Relaxed structures from a DFT study of Mo((CH3)3CN)2(CH3NCH2)(N(CH3)2) adsorbed on Si-terminated tetragonal MoSi2(112)

They can include metastable forms and reference structures, such as a clean host or a free molecule. Learned potentials proposed many of the starting structures, and made any amorphous part.

A slab (C12H29Mo33N4Si80, net moment 0.5 μB), relaxed in rev-vdW-DF2 with the first 64 atoms held:
158
Lattice="12.8556 0 0 -0.0108 12.8556 0 0 0 27.5" pbc="T T F"
Si 0.033 0.033 6
Si 6.461 0.033 6
Si 3.244 3.247 6
Si 9.672 3.247 6
Si 0.028 6.461 6
Si 6.456 6.461 6
Si 3.239 9.675 6
Si 9.667 9.675 6
Si 4.03 0.817 6.673
Si 10.458 0.817 6.673
Si 0.814 4.031 6.673
Si 7.242 4.031 6.673
Si 4.025 7.245 6.673
Si 10.453 7.245 6.673
Si 0.808 10.459 6.673
Si 7.236 10.459 6.673
Mo 1.63 1.631 7.321
Mo 8.058 1.631 7.321
Mo 4.841 4.845 7.321
Mo 11.269 4.845 7.321
Mo 1.624 8.059 7.321
Mo 8.052 8.059 7.321
Mo 4.836 11.273 7.321
Mo 11.263 11.273 7.321
Si 5.657 2.445 7.968
Si 12.085 2.445 7.968
Si 2.44 5.659 7.968
Si 8.868 5.659 7.968
Si 5.652 8.873 7.968
Si 12.079 8.873 7.968
Si 2.435 12.087 7.968
Si 8.863 12.087 7.968
Si 0.015 0.015 8.641
Si 6.443 0.015 8.641
Si 3.226 3.229 8.641
Si 9.654 3.229 8.641
Si 0.01 6.443 8.641
Si 6.438 6.443 8.641
Si 3.221 9.657 8.641
Si 9.649 9.657 8.641
Mo 4.042 0.829 9.289
Mo 10.47 0.829 9.289
Mo 0.826 4.043 9.289
Mo 7.253 4.043 9.289
Mo 4.037 7.257 9.289
Mo 10.465 7.257 9.289
Mo 0.82 10.471 9.289
Mo 7.248 10.471 9.289
Si 1.642 1.643 9.937
Si 8.069 1.643 9.937
Si 4.853 4.857 9.937
Si 11.281 4.857 9.937
Si 1.636 8.071 9.937
Si 8.064 8.071 9.937
Si 4.847 11.285 9.937
Si 11.275 11.285 9.937
Si 5.639 2.427 10.609
Si 12.066 2.427 10.609
Si 2.422 5.641 10.609
Si 8.85 5.641 10.609
Si 5.633 8.855 10.609
Si 12.061 8.855 10.609
Si 2.417 12.069 10.609
Si 8.845 12.069 10.609
Mo 0.035 0.016 11.245
Mo 9.655 3.236 11.246
Mo 3.239 3.25 11.245
Mo 6.446 6.452 11.248
Mo 6.448 0.03 11.278
Mo 3.234 9.672 11.252
Mo 9.654 9.667 11.263
Mo 0.017 6.422 11.351
Si 10.454 0.809 11.845
Si 4.014 0.868 11.837
Si 7.224 4.045 11.845
Si 0.812 10.445 11.846
Si 7.242 10.462 11.843
Si 0.839 4.056 11.901
Si 10.464 7.231 11.866
Si 4.016 7.253 11.87
Si 1.633 1.588 12.624
Si 11.241 4.782 12.589
Si 8.068 1.635 12.702
Si 4.827 4.817 12.704
Si 8.048 8.072 12.699
Si 4.837 11.273 12.698
Si 11.288 11.273 12.725
Si 1.67 8.076 12.777
Mo 12.061 2.368 13.125
Mo 5.63 8.855 13.143
Mo 5.604 2.418 13.2
Mo 8.84 5.616 13.168
Mo 12.037 8.817 13.182
Mo 2.386 12.05 13.177
Mo 8.82 12.057 13.18
Mo 2.451 5.654 13.308
Si 0.044 0 13.837
Si 9.754 3.222 13.84
Si 6.499 6.395 13.797
Si 3.25 9.637 13.845
Si 6.478 0.032 13.878
Si 9.636 9.732 13.858
Si 0.079 6.498 13.964
Si 4.075 0.64 14.258
Si 10.523 0.679 14.328
Si 1.112 3.597 14.3
Si 7.41 3.771 14.315
Si 10.156 7.421 14.324
Si 0.795 10.365 14.333
Si 7.118 10.451 14.323
Si 3.492 3.39 14.491
Si 4.274 7.071 14.497
H 11.417 4.91 15.397
C 12.393 5.404 15.525
N 0.583 4.414 15.873
Mo 2.598 5.615 16.057
N 4.098 6.933 16.22
H 6.736 7.894 16.185
H 1.817 8.48 16.17
H 4.87 9.588 16.213
N 3.443 3.887 16.257
H 12.295 6.145 16.335
H 12.055 2.91 16.465
H 4.499 1.226 16.633
H 6.032 3.14 16.691
C 0.08 3.446 16.867
H 0.185 8.32 16.86
H 2.781 1.397 17.097
H 0.862 2.705 17.088
H 6.585 6.35 17.065
C 6.357 7.425 17.105
C 1.261 8.132 17.052
C 4.594 9.19 17.199
N 1.511 6.726 17.3
C 4.847 7.674 17.282
C 3.811 1.671 17.369
H 3.544 9.439 17.398
C 3.997 3.192 17.458
C 5.493 3.506 17.576
H 5.661 4.588 17.655
H 12.636 3.95 17.797
H 1.553 8.75 17.926
H 6.907 7.864 17.953
H 5.216 9.702 17.951
H 4.047 1.213 18.343
H 5.915 3.016 18.469
C 0.867 6.295 18.522
H 12.622 6.425 18.475
H 2.219 3.326 18.719
C 3.262 3.674 18.715
H 1.081 5.246 18.747
C 4.444 7.198 18.682
H 3.27 4.768 18.79
H 4.73 6.15 18.844
H 3.365 7.303 18.847
H 1.222 6.903 19.38
H 4.969 7.805 19.435
H 3.756 3.271 19.612

A slab (C12H29Mo33N4Si80), relaxed in rev-vdW-DF2 with the first 64 atoms held:
158
Lattice="12.8556 0 0 -0.0108 12.8556 0 0 0 27.5" pbc="T T F"
Si 0.033 0.033 6
Si 6.461 0.033 6
Si 3.244 3.247 6
Si 9.672 3.247 6
Si 0.028 6.461 6
Si 6.456 6.461 6
Si 3.239 9.675 6
Si 9.667 9.675 6
Si 4.03 0.817 6.673
Si 10.458 0.817 6.673
Si 0.814 4.031 6.673
Si 7.242 4.031 6.673
Si 4.025 7.245 6.673
Si 10.453 7.245 6.673
Si 0.808 10.459 6.673
Si 7.236 10.459 6.673
Mo 1.63 1.631 7.321
Mo 8.058 1.631 7.321
Mo 4.841 4.845 7.321
Mo 11.269 4.845 7.321
Mo 1.624 8.059 7.321
Mo 8.052 8.059 7.321
Mo 4.836 11.273 7.321
Mo 11.263 11.273 7.321
Si 5.657 2.445 7.968
Si 12.085 2.445 7.968
Si 2.44 5.659 7.968
Si 8.868 5.659 7.968
Si 5.652 8.873 7.968
Si 12.079 8.873 7.968
Si 2.435 12.087 7.968
Si 8.863 12.087 7.968
Si 0.015 0.015 8.641
Si 6.443 0.015 8.641
Si 3.226 3.229 8.641
Si 9.654 3.229 8.641
Si 0.01 6.443 8.641
Si 6.438 6.443 8.641
Si 3.221 9.657 8.641
Si 9.649 9.657 8.641
Mo 4.042 0.829 9.289
Mo 10.47 0.829 9.289
Mo 0.826 4.043 9.289
Mo 7.253 4.043 9.289
Mo 4.037 7.257 9.289
Mo 10.465 7.257 9.289
Mo 0.82 10.471 9.289
Mo 7.248 10.471 9.289
Si 1.642 1.643 9.937
Si 8.069 1.643 9.937
Si 4.853 4.857 9.937
Si 11.281 4.857 9.937
Si 1.636 8.071 9.937
Si 8.064 8.071 9.937
Si 4.847 11.285 9.937
Si 11.275 11.285 9.937
Si 5.639 2.427 10.609
Si 12.066 2.427 10.609
Si 2.422 5.641 10.609
Si 8.85 5.641 10.609
Si 5.633 8.855 10.609
Si 12.061 8.855 10.609
Si 2.417 12.069 10.609
Si 8.845 12.069 10.609
Mo 0.022 0.027 11.27
Mo 6.453 0.026 11.258
Mo 3.213 3.216 11.324
Mo 9.674 3.24 11.263
Mo 0.007 6.453 11.282
Mo 6.45 6.45 11.256
Mo 3.235 9.671 11.255
Mo 9.662 9.66 11.26
Si 10.447 0.821 11.831
Si 7.235 10.451 11.846
Si 4.023 0.824 11.855
Si 0.832 4.015 11.857
Si 7.236 4.036 11.859
Si 10.452 7.25 11.86
Si 4.03 7.251 11.855
Si 0.804 10.464 11.861
Si 1.6 1.598 12.623
Si 8.082 1.632 12.735
Si 4.872 4.859 12.725
Si 11.247 4.86 12.685
Si 1.651 8.068 12.722
Si 8.053 8.057 12.715
Si 4.863 11.261 12.699
Si 11.275 11.269 12.722
Mo 2.408 5.639 13.138
Mo 8.83 12.037 13.15
Mo 5.604 2.397 13.19
Mo 12.046 2.411 13.216
Mo 8.834 5.615 13.174
Mo 5.614 8.835 13.182
Mo 12.031 8.846 13.188
Mo 2.401 12.041 13.17
Si 0.089 0.028 13.859
Si 6.543 0.001 13.857
Si 9.708 3.213 13.855
Si 3.303 3.36 13.942
Si 6.48 6.419 13.864
Si 0.014 6.522 13.877
Si 3.273 9.632 13.851
Si 9.658 9.671 13.857
Si 4.222 0.49 14.297
Si 7.343 3.801 14.345
Si 0.518 4.224 14.32
Si 4.103 7.027 14.346
Si 7.249 10.35 14.33
Si 10.594 0.557 14.351
Si 10.31 7.264 14.36
Si 0.928 10.229 14.354
H 2.137 1.747 15.594
C 2.383 2.816 15.613
N 1.173 3.635 15.946
N 10.629 0.725 16.209
H 8.951 2.033 16.27
Mo 12.24 2.335 16.352
H 3.147 2.977 16.392
H 8.567 0.309 16.538
H 10.228 11.506 16.503
H 11.963 11.945 16.482
H 2.432 5.227 16.559
C 9.301 1.108 16.745
H 9.05 5.05 16.846
C 10.968 12.268 16.811
C 1.516 4.713 16.899
H 0.703 5.446 16.927
N 11.262 3.591 17.103
H 2.528 12.781 17.111
H 11.304 6.233 17.274
N 0.301 1.392 17.527
H 1.186 11.681 17.494
H 9.378 1.258 17.834
H 8.612 3.597 17.787
C 9.151 4.553 17.821
H 1.673 4.299 17.905
C 1.871 12.429 17.92
H 10.951 12.361 17.905
C 10.639 4.352 18.169
C 11.302 5.74 18.258
H 2.764 2.149 18.36
C 1.098 0.742 18.544
H 8.678 5.186 18.588
H 12.332 5.664 18.63
H 2.49 11.934 18.684
H 10.73 6.367 18.957
C 2.082 1.773 19.133
H 12.397 12.263 19.337
H 10.313 2.626 19.465
C 10.795 3.613 19.506
H 1.537 2.621 19.573
C 0.194 0.228 19.682
H 11.861 3.468 19.739
H 2.682 1.295 19.922
H 12.416 1.037 20.071
H 10.333 4.192 20.319
H 0.809 12.701 20.502

A slab (C12H29Mo33N4Si80), relaxed in rev-vdW-DF2 with the first 64 atoms held:
158
Lattice="12.8556 0 0 -0.0108 12.8556 0 0 0 27.5" pbc="T T F"
Si 0.033 0.033 6
Si 6.461 0.033 6
Si 3.244 3.247 6
Si 9.672 3.247 6
Si 0.028 6.461 6
Si 6.456 6.461 6
Si 3.239 9.675 6
Si 9.667 9.675 6
Si 4.03 0.817 6.673
Si 10.458 0.817 6.673
Si 0.814 4.031 6.673
Si 7.242 4.031 6.673
Si 4.025 7.245 6.673
Si 10.453 7.245 6.673
Si 0.808 10.459 6.673
Si 7.236 10.459 6.673
Mo 1.63 1.631 7.321
Mo 8.058 1.631 7.321
Mo 4.841 4.845 7.321
Mo 11.269 4.845 7.321
Mo 1.624 8.059 7.321
Mo 8.052 8.059 7.321
Mo 4.836 11.273 7.321
Mo 11.263 11.273 7.321
Si 5.657 2.445 7.968
Si 12.085 2.445 7.968
Si 2.44 5.659 7.968
Si 8.868 5.659 7.968
Si 5.652 8.873 7.968
Si 12.079 8.873 7.968
Si 2.435 12.087 7.968
Si 8.863 12.087 7.968
Si 0.015 0.015 8.641
Si 6.443 0.015 8.641
Si 3.226 3.229 8.641
Si 9.654 3.229 8.641
Si 0.01 6.443 8.641
Si 6.438 6.443 8.641
Si 3.221 9.657 8.641
Si 9.649 9.657 8.641
Mo 4.042 0.829 9.289
Mo 10.47 0.829 9.289
Mo 0.826 4.043 9.289
Mo 7.253 4.043 9.289
Mo 4.037 7.257 9.289
Mo 10.465 7.257 9.289
Mo 0.82 10.471 9.289
Mo 7.248 10.471 9.289
Si 1.642 1.643 9.937
Si 8.069 1.643 9.937
Si 4.853 4.857 9.937
Si 11.281 4.857 9.937
Si 1.636 8.071 9.937
Si 8.064 8.071 9.937
Si 4.847 11.285 9.937
Si 11.275 11.285 9.937
Si 5.639 2.427 10.609
Si 12.066 2.427 10.609
Si 2.422 5.641 10.609
Si 8.85 5.641 10.609
Si 5.633 8.855 10.609
Si 12.061 8.855 10.609
Si 2.417 12.069 10.609
Si 8.845 12.069 10.609
Mo 9.658 3.228 11.245
Mo 0.051 6.455 11.234
Mo 0.026 0.025 11.257
Mo 6.452 0.015 11.264
Mo 3.232 3.251 11.27
Mo 6.436 6.455 11.251
Mo 3.226 9.665 11.268
Mo 9.65 9.66 11.269
Si 10.452 0.81 11.839
Si 7.221 4.052 11.835
Si 0.815 10.449 11.833
Si 4.023 0.846 11.857
Si 0.8 4.052 11.883
Si 4.038 7.222 11.874
Si 10.469 7.218 11.861
Si 7.221 10.455 11.852
Si 1.641 1.597 12.599
Si 1.63 8.066 12.649
Si 8.067 1.623 12.674
Si 4.837 4.849 12.726
Si 8.074 8.034 12.745
Si 4.854 11.261 12.726
Si 11.242 11.284 12.692
Si 11.38 4.93 12.866
Mo 12.05 2.392 13.147
Mo 12.042 8.836 13.15
Mo 5.63 2.397 13.168
Mo 8.845 5.61 13.174
Mo 5.606 8.833 13.176
Mo 8.821 12.044 13.183
Mo 2.377 12.059 13.184
Mo 2.369 5.606 13.298
Si 0.003 0.083 13.842
Si 9.75 3.259 13.819
Si 6.455 6.452 13.825
Si 3.196 9.72 13.837
Si 9.721 9.609 13.88
Si 6.495 12.848 13.868
Si 0.126 6.647 14.003
Si 3.472 3.338 14.23
Si 4.165 0.571 14.305
Si 10.353 0.804 14.313
Si 7.407 3.763 14.27
Si 7.362 10.18 14.313
Si 0.516 10.609 14.275
Si 1.021 3.413 14.498
Si 10.622 6.878 14.498
Si 3.716 7.44 14.51
H 5.289 5.418 15.834
Mo 2.069 5.526 15.795
N 0.192 6.783 15.942
N 3.75 3.971 16.047
H 11.555 5.285 16.109
C 11.631 6.371 16.148
N 0.915 3.967 16.202
N 3.307 7.066 16.207
H 1.257 8.593 16.169
H 11.217 3.08 16.253
H 5.844 3.797 16.342
C 5.038 4.547 16.444
H 12.352 8.739 16.382
H 0.58 1.304 16.573
H 2.73 2.198 16.576
C 0.371 8.097 16.575
H 5.775 8.242 16.566
H 3.744 9.767 16.583
H 4.472 2.179 16.901
C 3.562 2.807 16.928
H 11.247 6.742 17.112
C 11.543 3.33 17.272
C 0.234 3.322 17.383
C 3.828 7.746 17.434
C 0.617 1.828 17.542
H 4.984 4.842 17.504
H 5.791 6.727 17.501
C 5.371 7.737 17.456
C 3.421 9.235 17.49
H 11.109 4.291 17.567
H 2.343 9.378 17.618
H 0.48 7.969 17.667
H 11.127 2.571 17.95
H 1.604 1.681 17.99
H 3.393 3.119 17.971
H 12.746 1.34 18.206
H 5.719 8.287 18.344
H 3.925 9.706 18.348
H 0.305 5.157 18.547
C 0.626 4.108 18.64
H 3.603 5.968 18.684
H 2.182 7.047 18.688
C 3.282 7.021 18.67
H 1.713 4.088 18.809
H 0.134 3.677 19.525
H 3.649 7.498 19.591

A slab (C12H29Mo33N4Si80), relaxed in rev-vdW-DF2 with the first 64 atoms held:
158
Lattice="12.8556 0 0 -0.0108 12.8556 0 0 0 27.5" pbc="T T F"
Si 0.033 0.033 6
Si 6.461 0.033 6
Si 3.244 3.247 6
Si 9.672 3.247 6
Si 0.028 6.461 6
Si 6.456 6.461 6
Si 3.239 9.675 6
Si 9.667 9.675 6
Si 4.03 0.817 6.673
Si 10.458 0.817 6.673
Si 0.814 4.031 6.673
Si 7.242 4.031 6.673
Si 4.025 7.245 6.673
Si 10.453 7.245 6.673
Si 0.808 10.459 6.673
Si 7.236 10.459 6.673
Mo 1.63 1.631 7.321
Mo 8.058 1.631 7.321
Mo 4.841 4.845 7.321
Mo 11.269 4.845 7.321
Mo 1.624 8.059 7.321
Mo 8.052 8.059 7.321
Mo 4.836 11.273 7.321
Mo 11.263 11.273 7.321
Si 5.657 2.445 7.968
Si 12.085 2.445 7.968
Si 2.44 5.659 7.968
Si 8.868 5.659 7.968
Si 5.652 8.873 7.968
Si 12.079 8.873 7.968
Si 2.435 12.087 7.968
Si 8.863 12.087 7.968
Si 0.015 0.015 8.641
Si 6.443 0.015 8.641
Si 3.226 3.229 8.641
Si 9.654 3.229 8.641
Si 0.01 6.443 8.641
Si 6.438 6.443 8.641
Si 3.221 9.657 8.641
Si 9.649 9.657 8.641
Mo 4.042 0.829 9.289
Mo 10.47 0.829 9.289
Mo 0.826 4.043 9.289
Mo 7.253 4.043 9.289
Mo 4.037 7.257 9.289
Mo 10.465 7.257 9.289
Mo 0.82 10.471 9.289
Mo 7.248 10.471 9.289
Si 1.642 1.643 9.937
Si 8.069 1.643 9.937
Si 4.853 4.857 9.937
Si 11.281 4.857 9.937
Si 1.636 8.071 9.937
Si 8.064 8.071 9.937
Si 4.847 11.285 9.937
Si 11.275 11.285 9.937
Si 5.639 2.427 10.609
Si 12.066 2.427 10.609
Si 2.422 5.641 10.609
Si 8.85 5.641 10.609
Si 5.633 8.855 10.609
Si 12.061 8.855 10.609
Si 2.417 12.069 10.609
Si 8.845 12.069 10.609
Mo 0.028 0.019 11.26
Mo 6.457 0.03 11.255
Mo 3.233 3.241 11.27
Mo 9.664 3.24 11.258
Mo 6.424 6.43 11.324
Mo 0.029 6.454 11.263
Mo 3.219 9.667 11.282
Mo 9.662 9.664 11.256
Si 10.457 0.81 11.846
Si 0.803 4.034 11.831
Si 4.025 0.823 11.861
Si 7.234 4.038 11.856
Si 4.043 7.229 11.857
Si 10.447 7.25 11.859
Si 0.808 10.464 11.859
Si 7.241 10.465 11.855
Si 4.811 4.812 12.623
Si 1.642 1.629 12.724
Si 8.085 1.62 12.699
Si 11.292 4.846 12.734
Si 1.602 8.075 12.684
Si 8.083 8.073 12.725
Si 4.862 11.282 12.722
Si 11.264 11.272 12.715
Mo 5.619 8.853 13.137
Mo 5.623 2.4 13.171
Mo 12.052 2.396 13.151
Mo 2.402 5.626 13.215
Mo 8.815 5.611 13.19
Mo 12.045 8.829 13.174
Mo 8.825 12.05 13.182
Mo 2.387 12.06 13.188
Si 0.024 0.031 13.858
Si 3.298 3.243 13.859
Si 9.753 3.215 13.858
Si 0.063 6.427 13.855
Si 6.513 6.573 13.941
Si 9.691 9.633 13.864
Si 3.225 9.737 13.876
Si 6.484 12.846 13.851
Si 10.469 0.71 14.33
Si 7.432 3.704 14.298
Si 10.553 7.016 14.344
Si 3.729 7.441 14.319
Si 7.314 10.242 14.346
Si 4.149 0.59 14.353
Si 0.944 3.78 14.353
Si 0.662 10.481 14.356
H 5.342 4.962 15.594
C 5.591 6.03 15.613
N 4.384 6.855 15.945
N 0.988 3.95 16.211
H 12.162 5.253 16.281
Mo 2.592 5.566 16.357
H 6.355 6.19 16.392
H 0.601 1.876 16.512
H 2.336 2.315 16.47
H 11.785 3.529 16.555
H 5.65 8.443 16.553
C 1.344 2.638 16.811
C 12.517 4.331 16.756
H 12.223 8.241 16.831
C 4.733 7.933 16.895
H 3.923 8.669 16.922
H 5.658 3.073 17.14
N 1.612 6.833 17.088
H 1.616 9.473 17.181
H 4.296 2.028 17.601
N 3.497 4.636 17.551
H 12.601 4.483 17.844
H 11.832 6.806 17.821
C 12.351 7.773 17.818
H 1.341 2.732 17.906
H 4.89 7.52 17.903
C 5.013 2.771 17.978
C 0.993 7.612 18.145
C 1.629 9.015 18.182
H 6.003 5.318 18.331
C 4.283 3.987 18.578
H 11.88 8.418 18.576
H 2.663 8.973 18.55
H 5.638 2.287 18.744
H 1.048 9.655 18.862
C 5.315 4.994 19.122
H 2.678 2.76 19.427
H 0.724 5.916 19.492
H 4.811 5.876 19.543
C 1.187 6.914 19.498
C 3.375 3.546 19.742
H 2.258 6.797 19.717
H 5.905 4.516 19.918
H 2.798 4.397 20.129
H 0.726 7.507 20.303
H 3.994 3.141 20.557
